Relaxed crystal structures

SrPt2Al3 (C2/m), relaxed in r2SCAN:
{"group": "C2/m", "cell": {"a": 16.601, "b": 4.229, "c": 10.229, "beta": 107.27}, "sites": [["Sr", "2a", 0, 0, 0], ["Sr", "4i", 0.1591, 0, 0.7095], ["Pt", "4i", 0.195, 0, 0.1313], ["Pt", "4i", 0.361, 0, 0.5499], ["Pt", "4i", 0.4749, 0, 0.228], ["Al", "2d", 0, 0.5, 0.5], ["Al", "4i", 0.0448, 0, 0.3579], ["Al", "4i", 0.2148, 0, 0.3969], ["Al", "4i", 0.3241, 0, 0.0304], ["Al", "4i", 0.3692, 0, 0.7918]]}

PrPt2Al3 (C2/m), relaxed in r2SCAN:
{"group": "C2/m", "cell": {"a": 16.605, "b": 4.198, "c": 10.079, "beta": 107.29}, "sites": [["Pr", "2a", 0, 0, 0], ["Pr", "4i", 0.156, 0, 0.7063], ["Pt", "4i", 0.1975, 0, 0.1265], ["Pt", "4i", 0.3602, 0, 0.5506], ["Pt", "4i", 0.4778, 0, 0.2238], ["Al", "2d", 0, 0.5, 0.5], ["Al", "4i", 0.0449, 0, 0.3583], ["Al", "4i", 0.2158, 0, 0.3919], ["Al", "4i", 0.3279, 0, 0.0361], ["Al", "4i", 0.3677, 0, 0.797]]}

YAu2Al3 (C2/m), relaxed in r2SCAN:
{"group": "C2/m", "cell": {"a": 16.725, "b": 4.172, "c": 10.114, "beta": 105.91}, "sites": [["Y", "2a", 0, 0, 0], ["Y", "4i", 0.156, 0, 0.7052], ["Au", "4i", 0.199, 0, 0.1204], ["Au", "4i", 0.3552, 0, 0.5389], ["Au", "4i", 0.4745, 0, 0.2177], ["Al", "2d", 0, 0.5, 0.5], ["Al", "4i", 0.0428, 0, 0.358], ["Al", "4i", 0.2131, 0, 0.3799], ["Al", "4i", 0.3327, 0, 0.0412], ["Al", "4i", 0.3724, 0, 0.8017]]}

SrAu2Al3 (C2/m), relaxed in r2SCAN:
{"group": "C2/m", "cell": {"a": 17.053, "b": 4.265, "c": 10.473, "beta": 106.43}, "sites": [["Sr", "2a", 0, 0, 0], ["Sr", "4i", 0.1555, 0, 0.7059], ["Au", "4i", 0.2002, 0, 0.1263], ["Au", "4i", 0.3555, 0, 0.5443], ["Au", "4i", 0.4765, 0, 0.222], ["Al", "2d", 0, 0.5, 0.5], ["Al", "4i", 0.0446, 0, 0.3601], ["Al", "4i", 0.2124, 0, 0.3849], ["Al", "4i", 0.3289, 0, 0.0319], ["Al", "4i", 0.3693, 0, 0.7964]]}

CaAu2Al3 (C2/m), relaxed in r2SCAN:
{"group": "C2/m", "cell": {"a": 16.837, "b": 4.198, "c": 10.319, "beta": 107.25}, "sites": [["Ca", "2a", 0, 0, 0], ["Ca", "4i", 0.1562, 0, 0.704], ["Au", "4i", 0.1999, 0, 0.1283], ["Au", "4i", 0.3577, 0, 0.5428], ["Au", "4i", 0.4723, 0, 0.2173], ["Al", "2d", 0, 0.5, 0.5], ["Al", "4i", 0.0416, 0, 0.3593], ["Al", "4i", 0.2125, 0, 0.3862], ["Al", "4i", 0.3273, 0, 0.0338], ["Al", "4i", 0.3719, 0, 0.7995]]}

LaAu2Al3 (C2/m), relaxed in r2SCAN:
{"group": "C2/m", "cell": {"a": 16.938, "b": 4.283, "c": 10.275, "beta": 105.13}, "sites": [["La", "2a", 0, 0, 0], ["La", "4i", 0.1565, 0, 0.7054], ["Au", "4i", 0.1996, 0, 0.1168], ["Au", "4i", 0.3519, 0, 0.5421], ["Au", "4i", 0.4781, 0, 0.2235], ["Al", "2d", 0, 0.5, 0.5], ["Al", "4i", 0.0449, 0, 0.3612], ["Al", "4i", 0.2119, 0, 0.3766], ["Al", "4i", 0.3352, 0, 0.0396], ["Al", "4i", 0.3697, 0, 0.7997]]}

CaPt2Al3 (C2/m), relaxed in r2SCAN:
{"group": "C2/m", "cell": {"a": 16.443, "b": 4.16, "c": 10.059, "beta": 107.84}, "sites": [["Ca", "2a", 0, 0, 0], ["Ca", "4i", 0.1597, 0, 0.7071], ["Pt", "4i", 0.1946, 0, 0.132], ["Pt", "4i", 0.3616, 0, 0.5473], ["Pt", "4i", 0.4706, 0, 0.2229], ["Al", "2d", 0, 0.5, 0.5], ["Al", "4i", 0.0417, 0, 0.3512], ["Al", "4i", 0.2143, 0, 0.3955], ["Al", "4i", 0.323, 0, 0.0324], ["Al", "4i", 0.3733, 0, 0.7962]]}
